Relaxed structures from a DFT study of these cases:
- an O vacancy near the interface of amorphous Al2O3 on amorphous InGa3Zn2O8
- an O vacancy with added 2 H near the interface of amorphous Al2O3 on amorphous InGa3Zn2O8

They can include metastable forms and reference structures, such as a clean host or a free molecule. Learned potentials proposed many of the starting structures, and made any amorphous part.

A periodic cell (Al52Ga30H2In10O157Zn20, charge +4), relaxed in r2SCAN:
271
Lattice="11 0 0 0 11 0 0 0 25.3497" pbc="T T T"
O 7.855 9.38 0.223
Ga 8.29 3.9 0.251
O 0.3 9.896 0.311
In 2.544 3.844 0.39
O 5.507 7.116 0.465
Zn 7.483 0.32 0.638
Zn 3.667 0.629 0.702
Ga 5.534 5.214 0.945
Ga 9.58 9.099 0.932
Ga 3.421 7.274 1.028
O 8.89 5.479 1.083
O 5.89 3.23 1.182
O 3.672 5.401 1.186
O 1.513 7.699 1.232
In 10.954 6.176 1.256
O 8.99 2.829 1.612
O 3.053 2.266 1.673
Zn 10.93 2.881 1.685
O 0.405 1.009 1.777
O 3.302 10.089 1.781
Zn 1.46 9.647 1.926
O 8.979 10.553 2.134
O 6.253 0.383 2.172
O 9.828 7.78 2.323
O 0.716 4.482 2.362
Ga 6.018 2.125 2.617
Zn 8.248 6.4 2.704
O 5.976 5.533 2.792
O 3.937 7.765 2.796
O 7.191 8.005 2.987
Ga 10.299 0.379 3.116
Zn 8.682 3.656 3.272
Ga 2.793 1.997 3.447
Ga 5.607 7.284 3.427
In 7.266 10.011 3.412
Ga 3.855 9.885 3.5
O 0.351 9.814 3.601
O 4.618 2.576 3.857
Zn 4.707 4.611 3.888
O 0.895 6.721 3.935
O 7.227 2.476 3.984
Ga 10.646 8.068 3.96
Ga 1.221 4.819 4.098
O 2.856 0.352 4.194
O 9.958 1.807 4.276
O 8.702 5.251 4.256
Zn 2.738 7.143 4.306
O 5.428 9.746 4.43
O 1.723 2.951 4.566
O 3.072 5.229 4.745
O 8.525 10.659 4.974
O 2.963 8.892 5.062
Zn 1.568 10.286 5.11
Ga 8.266 1.507 5.213
O 5.226 7.204 5.257
Ga 5.45 2.48 5.549
O 9.954 7.997 5.637
O 5.841 4.297 5.663
Zn 10.72 2.846 5.78
O 0.475 4.668 5.852
Ga 4.626 8.822 6.004
In 7.779 4.966 6.121
O 6.613 1.212 6.208
O 8.734 2.876 6.487
In 2.41 3.875 6.534
Zn 4.773 5.865 6.506
Zn 10.643 6.294 6.537
O 3.994 2.427 6.732
In 8.993 9.519 6.68
O 0.507 10.287 6.689
O 4.493 10.38 7.054
O 6.99 9.107 7.28
O 0.919 2.38 7.378
O 1.191 7.056 7.427
Ga 6.278 10.796 7.382
O 9.052 5.787 7.458
Zn 1.608 0.567 7.578
O 6.252 5.978 7.814
Ga 0.709 8.743 7.758
O 3.595 5.084 7.858
O 4.171 7.947 7.89
O 8.685 0.231 8.069
Ga 4.369 1.834 8.418
In 7.918 2.204 8.397
O 9.961 8.869 8.527
Zn 2.684 6.707 8.619
O 6.042 1.104 8.747
Ga 3.792 9.682 8.713
O 3.049 0.673 8.883
In 6.163 7.797 8.877
O 1.956 9.394 8.905
Ga 5.38 4.749 8.992
Ga 0.254 2.595 9.105
O 7.08 3.935 9.24
Zn 8.818 4.992 9.165
O 9.563 3.119 9.521
O 4.417 3.199 9.666
O 5.371 9.606 9.741
Ga 9.473 10.849 9.729
O 0.091 0.825 9.77
O 1.454 3.838 9.758
Ga 9.441 7.841 9.991
O 10.078 6.164 10.177
Zn 1.705 10.89 10.262
O 5.252 6.051 10.376
O 7.663 7.486 10.402
Zn 6.206 0.172 10.543
O 2.105 6.736 10.593
O 8.123 0.858 10.675
Ga 2.911 3.167 10.683
O 9.881 9.461 10.994
In 0.641 5.276 11.145
O 2.807 9.739 11.306
Zn 7.081 5.763 11.375
O 2.321 1.617 11.474
In 9.031 2.533 11.632
Ga 2.148 8.15 11.788
O 3.202 4.425 12.033
O 8.382 4.528 12.047
Ga 4.296 5.958 11.96
O 5.19 0.829 12.123
O 10.991 3.365 12.123
H 7.883 8.232 12.053
Zn 3.443 0.123 12.443
Ga 0.913 1.586 12.723
O 3.539 7.421 12.837
Ga 10.037 9.418 12.833
O 8.262 8.471 12.935
O 10.107 1.044 12.991
O 5.781 5.447 12.979
O 0.589 8.313 12.967
O 0.569 5.656 13.271
O 1.759 0.065 13.521
Ga 6.303 1.207 13.467
O 7.521 2.51 13.509
Zn 3.26 3.788 13.753
Al 8.114 4.216 13.756
Al 0.218 4.051 13.865
O 1.512 2.786 14.025
Al 0.568 7.087 14.289
O 6.674 10.624 14.338
Ga 7.128 8.848 14.355
O 9.634 3.825 14.565
Al 3.68 7.546 14.628
O 9.767 10.011 14.551
O 7.698 5.692 14.677
Ga 9.712 0.882 14.848
Al 5.856 5.761 14.768
O 4.058 5.783 14.948
O 5.741 7.664 14.893
O 3.391 9.308 15.078
O 2.017 6.967 15.242
Al 2.04 10.523 15.15
H 4.36 1.131 15.322
O 5.27 1.546 15.294
O 10.229 7.386 15.402
O 3.267 3.552 15.635
O 0.861 4.361 15.793
Al 1.603 2.547 15.889
Al 2.517 5.336 15.903
Al 8.632 6.641 15.921
O 2.575 1.02 15.971
O 10.79 1.929 15.996
O 8.074 8.437 15.956
Al 6.554 0.225 16.126
O 8.329 0.557 16.073
O 5.983 4.29 16.107
Al 10.047 9.067 16.091
O 0.755 9.761 16.105
Al 4.791 3.051 16.375
Al 10 3.691 16.39
O 5.726 9.778 16.6
Al 4.064 9.352 16.736
O 8.286 3.059 16.862
O 9.207 5.273 16.886
Al 6.293 8.072 16.941
O 7.042 6.434 17.109
Al 7.44 4.6 17.195
O 4.343 7.687 17.193
Al 8.234 1.51 17.587
O 2.715 5.39 17.642
O 2.986 10.262 17.641
O 6.573 1.004 17.802
O 4.349 2.23 17.814
O 1.708 2.618 17.788
Al 1.273 9.671 17.839
Al 2.842 1.088 18.011
O 10.295 9.169 18.071
O 10.493 3.521 18.201
Al 3.081 7.025 18.3
O 1.582 7.994 18.261
Al 1.387 4.384 18.445
O 6.917 8.459 18.548
O 1.027 0.28 18.589
O 9.5 0.936 18.621
Al 0.087 1.869 18.571
O 0.301 5.758 18.601
Al 9.622 5.083 18.928
O 7.655 4.795 18.983
Al 7.427 6.787 18.991
Al 10.923 7.438 18.995
O 9.171 6.896 19.065
Al 5.331 1.545 19.186
Al 9.585 10.297 19.366
O 3.614 0.836 19.673
O 4.731 9.159 19.744
Al 6.441 9.648 19.816
O 3.585 6.739 19.936
O 6.184 2.846 20.146
O 2.016 4.242 20.141
O 6.103 6.377 20.109
O 8.151 9.997 20.229
O 0.616 1.931 20.275
O 6.073 0.394 20.361
Al 1.067 0.182 20.511
Al 6.285 4.623 20.518
O 2.084 9.711 20.521
O 9.922 4.746 20.659
O 0.295 7.485 20.724
Al 3.77 10.29 20.689
O 10.536 10.37 20.816
Al 5.005 7.648 20.891
Al 3.063 5.441 20.959
Al 1.421 3.029 21.312
O 4.508 4.503 21.388
O 6.452 8.697 21.444
Al 6.81 1.671 21.492
Al 0.159 5.822 21.589
Al 1.794 8.161 21.593
O 8.454 2.37 21.94
O 3.613 8.394 21.947
O 7.325 4.864 22.007
O 1.912 6.253 22.016
Al 7.831 9.636 21.952
Al 9.004 4.224 22.106
O 1.152 0.402 22.291
O 2.788 2.433 22.286
O 0.494 3.984 22.421
O 4.069 10.98 22.408
Al 4.288 3.284 22.631
Al 10.752 10.217 22.649
O 7.176 0.133 22.743
O 5.764 2.352 22.811
O 9.87 5.97 22.834
O 9.256 9.072 22.8
O 5.176 6.637 22.854
Al 2.627 0.804 23.059
O 0.919 8.849 23.081
Al 6.636 5.82 23.339
Al 4.266 7.99 23.518
Al 5.511 10.871 23.479
Al 8.819 1.742 23.572
Al 9.342 7.453 23.582
O 10.121 0.563 23.925
O 9.357 3.598 23.951
O 7.636 7.15 23.98
Al 0.118 3.981 24.106
O 5.488 9.191 24.089
O 4.166 3.49 24.387
O 2.225 0.521 24.716
Al 5.803 2.603 24.735
O 6.651 4.627 24.728
O 2.956 7.961 24.67
Al 1.133 8.377 24.818
O 5.232 0.864 24.917
O 7.607 1.964 24.864
O 0.981 5.18 25.027
O 10.348 7.696 25.019
Al 6.653 8.223 25.033
O 0.656 2.612 25.1
Al 0.524 0.75 25.269

A periodic cell (Al52Ga30H2In10O157Zn20, charge +4), relaxed in r2SCAN:
271
Lattice="11 0 0 0 11 0 0 0 25.3497" pbc="T T T"
Ga 8.287 3.904 0.238
O 7.862 9.381 0.211
O 0.303 9.891 0.292
In 2.538 3.846 0.379
O 5.495 7.111 0.423
Zn 7.499 0.326 0.641
Zn 3.676 0.642 0.709
Ga 5.534 5.22 0.931
Ga 9.582 9.1 0.929
Ga 3.419 7.271 1.021
O 8.877 5.487 1.069
O 5.895 3.242 1.171
O 3.672 5.4 1.178
O 1.512 7.693 1.223
In 10.948 6.173 1.262
O 8.989 2.844 1.605
O 3.06 2.282 1.67
Zn 10.928 2.88 1.682
O 0.407 1.011 1.755
O 3.311 10.09 1.769
Zn 1.47 9.644 1.905
O 8.976 10.557 2.122
O 6.256 0.383 2.167
O 9.825 7.783 2.322
O 0.715 4.48 2.359
Ga 6.022 2.128 2.599
Zn 8.236 6.423 2.686
O 5.984 5.553 2.77
O 3.939 7.772 2.783
O 7.173 8.028 2.956
Ga 10.307 0.374 3.095
Zn 8.671 3.7 3.251
Ga 2.807 2.012 3.444
Ga 5.603 7.295 3.43
In 7.266 10.022 3.422
Ga 3.86 9.891 3.49
O 0.354 9.81 3.568
O 4.633 2.581 3.848
Zn 4.714 4.616 3.853
O 0.896 6.725 3.924
O 7.242 2.483 3.953
Ga 10.645 8.069 3.961
Ga 1.228 4.826 4.093
O 2.863 0.362 4.174
O 9.993 1.806 4.244
O 8.707 5.289 4.239
Zn 2.742 7.149 4.301
O 5.425 9.764 4.438
O 1.731 2.952 4.568
O 3.08 5.231 4.7
O 2.951 8.907 5.045
O 8.54 10.675 4.968
Zn 1.556 10.311 5.071
Ga 8.301 1.529 5.166
O 5.208 7.226 5.252
Ga 5.486 2.507 5.533
O 5.884 4.319 5.609
O 9.98 8.025 5.647
Zn 10.767 2.83 5.762
O 0.495 4.672 5.853
Ga 4.595 8.843 6.011
In 7.809 5.019 6.121
O 6.662 1.252 6.211
O 8.78 2.906 6.418
In 2.428 3.88 6.528
Zn 4.801 5.837 6.469
Zn 10.685 6.31 6.548
O 0.507 10.327 6.646
O 4.038 2.446 6.723
In 9.032 9.573 6.699
O 4.478 10.437 7.041
O 7.02 9.167 7.288
O 0.963 2.339 7.371
O 1.248 7.081 7.416
Ga 6.263 10.827 7.359
Zn 1.728 0.538 7.539
O 9.092 5.816 7.463
Ga 0.745 8.767 7.697
O 3.599 5.098 7.799
O 6.279 5.989 7.764
O 4.175 8.025 7.864
O 8.793 0.277 8.13
In 7.963 2.24 8.295
Ga 4.432 1.905 8.425
O 10.026 8.871 8.492
Zn 2.77 6.717 8.593
O 6.095 1.135 8.734
Ga 3.824 9.753 8.733
O 1.964 9.57 8.785
O 3.106 0.768 8.935
In 6.134 7.812 8.852
Ga 5.462 4.812 9.029
Ga 0.316 2.619 9.087
O 7.12 3.93 9.187
Zn 8.72 5.109 9.194
O 9.613 3.185 9.407
O 4.491 3.263 9.67
O 1.54 3.877 9.694
O 5.402 9.664 9.742
Ga 9.485 10.907 9.821
Ga 9.438 7.87 9.918
O 0.08 0.931 9.982
O 5.03 6.216 10.197
O 7.689 7.375 10.185
Zn 1.702 10.936 10.238
O 10.018 6.187 10.29
Zn 6.25 0.228 10.542
O 2.041 6.876 10.511
O 8.139 0.914 10.748
Ga 2.982 3.242 10.675
In 0.716 5.36 11.027
O 9.822 9.436 11.001
O 2.839 9.753 11.23
In 9.11 2.646 11.438
O 2.385 1.719 11.519
Ga 2.161 8.187 11.797
O 0.045 3.444 11.928
Ga 4.426 6.039 11.899
Zn 7.507 6.39 11.873
O 3.314 4.501 12.021
O 5.225 0.93 12.124
O 8.333 4.481 12.111
Zn 3.464 0.179 12.32
Ga 0.907 1.604 12.678
O 3.547 7.43 12.826
Ga 9.868 9.069 12.816
O 5.923 5.709 12.945
O 8.28 8.046 12.992
O 0.613 8.279 13.007
O 10.064 1.357 13.056
O 0.621 5.65 13.242
O 1.667 0.012 13.348
Ga 6.143 1.155 13.627
Al 0.154 4.036 13.608
Zn 3.234 3.866 13.744
Al 8.192 4.283 13.807
O 7.372 2.632 13.999
O 1.444 2.882 14.007
Al 0.601 7.034 14.314
Ga 7.206 8.764 14.291
O 6.727 10.542 14.299
O 9.752 9.982 14.434
O 9.726 3.927 14.573
Al 3.695 7.507 14.617
O 7.714 5.683 14.748
Ga 9.748 0.835 14.812
Al 5.879 5.774 14.786
O 4.081 5.718 14.891
Al 1.925 10.382 14.94
H 7.502 2.525 14.972
O 5.752 7.656 14.958
O 3.334 9.275 15.031
O 5.37 1.472 15.334
O 2.053 6.903 15.262
H 3.431 1.101 15.428
O 10.255 7.366 15.417
O 2.489 0.977 15.638
O 3.289 3.47 15.624
Al 1.57 2.576 15.878
O 8.342 0.535 16.033
O 10.803 1.912 15.976
Al 2.583 5.29 15.952
Al 8.654 6.65 15.982
O 8.112 8.444 15.979
Al 9.982 9.069 16.036
Al 6.526 0.21 16.117
O 0.941 4.333 16.099
O 5.959 4.255 16.141
O 0.692 9.797 16.054
Al 4.838 2.906 16.336
Al 10.071 3.708 16.394
O 5.692 9.781 16.605
O 8.298 3.04 16.75
Al 4.021 9.397 16.694
O 9.217 5.253 16.914
Al 6.251 8.073 16.917
O 7.038 6.43 17.108
Al 7.433 4.583 17.184
O 4.298 7.725 17.163
Al 8.268 1.497 17.543
O 2.941 10.386 17.539
O 2.792 5.394 17.679
O 6.617 1.006 17.803
O 4.329 2.118 17.808
O 1.724 2.495 17.782
Al 1.238 9.694 17.79
O 10.304 9.173 18.059
Al 2.84 1.08 18.242
O 10.497 3.49 18.217
O 1.594 8.029 18.227
Al 1.368 4.387 18.331
Al 3.087 7.05 18.305
O 6.884 8.448 18.528
O 9.506 0.922 18.61
Al 0.089 1.845 18.604
O 0.301 5.768 18.572
O 1.014 0.239 18.657
Al 9.623 5.085 18.918
O 7.656 4.763 18.966
Al 7.416 6.788 18.97
O 9.162 6.897 19.035
Al 10.922 7.447 18.968
Al 5.376 1.509 19.186
Al 9.591 10.284 19.371
O 3.644 0.798 19.795
O 4.721 9.156 19.751
Al 6.437 9.63 19.809
O 3.584 6.76 19.944
O 6.18 2.834 20.139
O 1.998 4.227 20.074
O 6.104 6.361 20.091
O 8.159 9.935 20.211
O 0.623 1.906 20.302
O 6.13 0.38 20.354
Al 6.284 4.61 20.499
O 2.062 9.682 20.542
Al 1.05 0.151 20.561
O 9.913 4.75 20.647
O 0.284 7.48 20.7
Al 3.753 10.202 20.785
O 10.505 10.377 20.849
Al 3.048 5.421 20.904
Al 5.016 7.622 20.908
Al 1.423 3.048 21.29
O 4.494 4.494 21.36
O 6.448 8.69 21.444
Al 6.819 1.666 21.492
Al 0.15 5.822 21.57
Al 1.779 8.14 21.59
O 8.457 2.372 21.933
O 3.615 8.432 21.949
Al 7.831 9.629 21.944
O 7.315 4.862 21.993
O 1.912 6.244 21.98
Al 8.997 4.228 22.098
O 1.157 0.364 22.329
O 2.776 2.436 22.275
O 0.498 3.999 22.403
O 4.075 10.981 22.449
Al 4.283 3.281 22.614
O 7.185 0.132 22.742
Al 10.738 10.199 22.678
O 5.763 2.351 22.8
O 9.864 5.971 22.821
O 5.171 6.653 22.805
O 9.244 9.064 22.814
Al 2.63 0.817 23.074
O 0.9 8.811 23.078
Al 6.624 5.823 23.32
Al 4.273 8 23.52
Al 5.526 10.88 23.498
Al 8.822 1.745 23.567
Al 9.336 7.445 23.586
O 10.115 0.563 23.93
O 9.358 3.605 23.937
O 7.627 7.143 23.971
Al 0.119 3.992 24.092
O 5.497 9.195 24.09
O 4.16 3.491 24.37
O 2.233 0.541 24.73
Al 5.805 2.616 24.724
O 6.64 4.626 24.704
O 2.955 7.954 24.658
Al 1.127 8.357 24.815
O 5.245 0.877 24.927
O 7.611 1.973 24.857
O 0.977 5.191 25.019
O 10.34 7.686 25.023
Al 6.66 8.224 25.031
O 0.655 2.621 25.085
Al 0.527 0.755 25.261

A periodic cell (Al52Ga30H2In10O157Zn20, charge +4), relaxed in r2SCAN:
271
Lattice="11 0 0 0 11 0 0 0 25.3497" pbc="T T T"
Ga 8.305 3.911 0.234
O 7.86 9.391 0.228
O 0.306 9.903 0.288
In 2.543 3.856 0.374
O 5.51 7.113 0.452
Zn 7.472 0.332 0.644
Zn 3.685 0.652 0.703
Ga 5.535 5.211 0.944
Ga 9.583 9.113 0.94
Ga 3.436 7.28 1.009
O 8.898 5.486 1.088
O 5.878 3.232 1.173
O 3.675 5.408 1.172
O 1.525 7.707 1.226
In 10.968 6.183 1.282
O 9.005 2.845 1.593
O 3.056 2.287 1.663
Zn 10.937 2.887 1.657
O 3.325 10.084 1.744
O 0.412 1.017 1.754
Zn 1.477 9.668 1.895
O 8.977 10.566 2.144
O 6.25 0.377 2.192
O 9.83 7.799 2.338
O 0.735 4.468 2.352
Ga 6.027 2.131 2.611
Zn 8.255 6.428 2.7
O 5.983 5.531 2.783
O 3.952 7.774 2.775
O 7.182 8.022 2.97
Ga 10.308 0.4 3.1
Zn 8.692 3.712 3.238
Ga 2.802 2.012 3.433
Ga 5.612 7.276 3.422
In 7.275 10.016 3.443
Ga 3.884 9.87 3.46
O 0.363 9.832 3.561
O 7.271 2.507 3.919
O 4.624 2.573 3.853
Zn 4.714 4.607 3.88
O 0.873 6.699 3.898
Ga 10.668 8.086 3.967
Ga 1.217 4.792 4.095
O 2.912 0.357 4.15
O 9.985 1.812 4.276
O 8.691 5.286 4.259
Zn 2.724 7.123 4.255
O 5.425 9.736 4.454
O 1.735 2.924 4.59
O 3.06 5.218 4.698
O 2.933 8.88 5.004
Zn 1.586 10.331 5.033
O 8.535 10.682 5.004
Ga 8.259 1.537 5.157
O 5.213 7.185 5.238
Ga 5.37 2.467 5.573
O 5.828 4.258 5.653
O 10.082 8.095 5.687
Zn 10.71 2.819 5.828
O 0.458 4.645 5.841
Ga 4.552 8.793 5.982
O 6.583 1.209 6.132
In 7.773 4.973 6.126
O 8.716 2.867 6.463
In 2.381 3.891 6.55
Zn 4.772 5.831 6.482
Zn 10.683 6.304 6.552
In 9.067 9.623 6.745
O 0.662 10.373 6.674
O 3.923 2.348 6.766
O 4.401 10.408 7.03
O 1.315 7.026 7.342
O 7.053 9.208 7.301
Ga 6.189 10.808 7.277
O 9.099 5.764 7.442
Zn 1.855 0.649 7.455
O 0.913 2.362 7.451
Ga 0.815 8.728 7.586
O 6.311 5.935 7.735
O 3.589 5.06 7.801
O 4.22 7.969 7.789
O 8.973 0.309 8.204
In 7.972 2.197 8.372
O 10.121 8.819 8.417
Ga 4.403 1.847 8.473
Zn 2.78 6.694 8.619
O 6.085 1.085 8.694
Ga 3.828 9.668 8.72
In 6.172 7.788 8.801
O 2.012 9.347 8.83
O 3.056 0.722 9.008
Ga 5.497 4.793 9.027
Ga 0.31 2.594 9.201
Zn 8.782 5.063 9.184
O 7.147 3.917 9.28
O 9.595 3.128 9.495
O 4.525 3.241 9.662
O 1.547 3.864 9.744
O 5.383 9.593 9.722
Ga 9.506 7.891 9.851
Ga 9.512 10.985 9.948
O 4.951 6.24 10.081
O 7.746 7.465 10.127
Zn 1.599 10.701 10.145
O 0.172 0.958 10.249
O 10.068 6.201 10.213
Zn 6.213 0.15 10.532
O 2.073 6.83 10.565
O 8.079 0.921 10.735
Ga 3.037 3.322 10.683
O 9.917 9.447 10.982
In 0.692 5.341 11.063
O 2.816 9.739 11.246
In 8.867 2.697 11.566
Ga 4.374 6.112 11.806
Zn 7.664 6.481 11.812
Ga 2.157 8.172 11.829
O 2.558 1.986 11.875
O 10.962 3.377 11.905
O 3.334 4.57 12.04
O 5.217 0.821 12.09
O 8.516 4.711 12.179
Zn 3.417 0.206 12.268
Ga 0.763 1.587 12.561
O 5.97 5.928 12.723
Ga 9.932 9.098 12.815
O 3.549 7.448 12.851
O 8.346 8.088 12.983
O 0.631 8.253 13.046
O 9.936 1.336 13.053
O 0.518 5.606 13.23
O 1.507 10.988 13.244
Ga 6.219 1.252 13.516
O 7.351 2.674 13.468
Zn 3.041 3.394 13.489
Al 0.002 3.999 13.572
Al 8.11 4.237 13.804
O 1.237 2.83 14.042
Al 0.568 6.97 14.318
Ga 7.321 8.908 14.268
O 6.789 10.643 14.262
O 9.706 9.979 14.445
Al 5.913 6.11 14.457
O 9.639 3.915 14.628
Al 3.649 7.527 14.645
Ga 9.658 0.864 14.816
O 7.59 5.618 14.789
Al 1.83 10.369 14.837
O 5.833 7.84 14.877
O 4.274 5.817 14.999
O 3.263 9.288 14.998
O 5.347 1.489 15.244
O 2.062 6.794 15.191
H 3.371 1.045 15.292
O 10.23 7.338 15.414
O 2.431 0.958 15.516
O 3.269 3.459 15.477
Al 1.481 2.539 15.867
Al 2.687 5.222 15.864
O 10.734 1.89 16.024
H 6.704 3.254 15.977
Al 8.612 6.633 15.975
O 8.114 8.434 15.994
Al 9.969 9.052 16.041
O 0.669 9.777 16.027
Al 6.511 0.266 16.056
O 8.327 0.521 16.081
O 0.943 4.305 16.177
Al 4.676 2.76 16.312
Al 10.047 3.699 16.43
O 6.055 3.885 16.361
Al 4.005 9.459 16.64
O 5.68 9.835 16.569
O 8.326 3.059 16.872
O 9.206 5.274 16.938
Al 6.249 8.112 16.88
O 6.992 6.411 17.135
O 4.283 7.777 17.088
Al 7.485 4.614 17.322
O 2.912 10.413 17.511
Al 8.242 1.483 17.579
O 2.831 5.382 17.607
O 6.563 1.056 17.773
O 4.238 2.059 17.813
O 1.696 2.44 17.753
Al 1.225 9.697 17.759
O 10.304 9.174 18.058
Al 1.356 4.401 18.237
Al 3.091 7.048 18.236
O 1.599 8.035 18.195
Al 2.784 1.049 18.291
O 10.508 3.512 18.253
O 6.869 8.477 18.504
O 9.486 0.927 18.649
Al 0.07 1.848 18.613
O 0.317 5.793 18.57
O 0.986 0.216 18.677
Al 9.656 5.113 18.959
Al 7.418 6.835 18.988
O 9.168 6.921 19.049
Al 10.933 7.467 18.965
O 7.689 4.8 19.061
Al 5.352 1.518 19.175
Al 9.597 10.283 19.381
O 4.715 9.177 19.742
O 3.621 0.79 19.828
Al 6.431 9.651 19.8
O 3.589 6.768 19.882
O 2.01 4.224 20.013
O 6.157 2.856 20.125
O 6.104 6.387 20.099
O 8.158 9.919 20.207
O 6.142 0.402 20.331
O 0.632 1.902 20.306
Al 6.28 4.633 20.518
Al 1.04 0.146 20.578
O 2.052 9.677 20.554
O 9.932 4.764 20.675
O 0.279 7.491 20.702
Al 3.047 5.428 20.841
Al 3.741 10.196 20.798
Al 5.002 7.643 20.875
O 10.493 10.379 20.87
Al 1.443 3.069 21.258
O 4.49 4.517 21.349
O 6.431 8.706 21.44
Al 6.811 1.683 21.479
Al 0.164 5.832 21.584
Al 1.774 8.141 21.586
O 8.449 2.385 21.927
O 1.932 6.251 21.943
O 3.62 8.425 21.934
Al 7.828 9.628 21.942
O 7.314 4.877 22.009
Al 8.991 4.237 22.105
O 1.159 0.355 22.344
O 2.786 2.44 22.256
O 0.547 4.02 22.4
O 4.077 10.976 22.458
Al 4.281 3.301 22.605
O 7.185 0.139 22.733
Al 10.734 10.196 22.691
O 5.762 2.368 22.793
O 9.886 5.977 22.845
O 5.173 6.647 22.835
O 9.235 9.065 22.825
Al 2.634 0.831 23.069
O 0.895 8.8 23.082
Al 6.627 5.83 23.343
Al 4.278 8.003 23.51
Al 5.532 10.877 23.497
Al 8.817 1.746 23.559
Al 9.344 7.45 23.602
O 10.111 0.568 23.931
O 9.369 3.61 23.925
O 7.636 7.145 23.99
Al 0.132 4.009 24.078
O 5.502 9.194 24.094
O 4.163 3.496 24.365
O 2.241 0.558 24.729
Al 5.808 2.622 24.721
O 6.652 4.627 24.722
O 2.96 7.96 24.65
Al 1.131 8.361 24.82
O 5.264 0.876 24.929
O 7.614 1.982 24.855
O 0.98 5.203 25.024
O 10.341 7.696 25.043
Al 6.663 8.227 25.043
O 0.659 2.631 25.072
Al 0.531 0.766 25.252
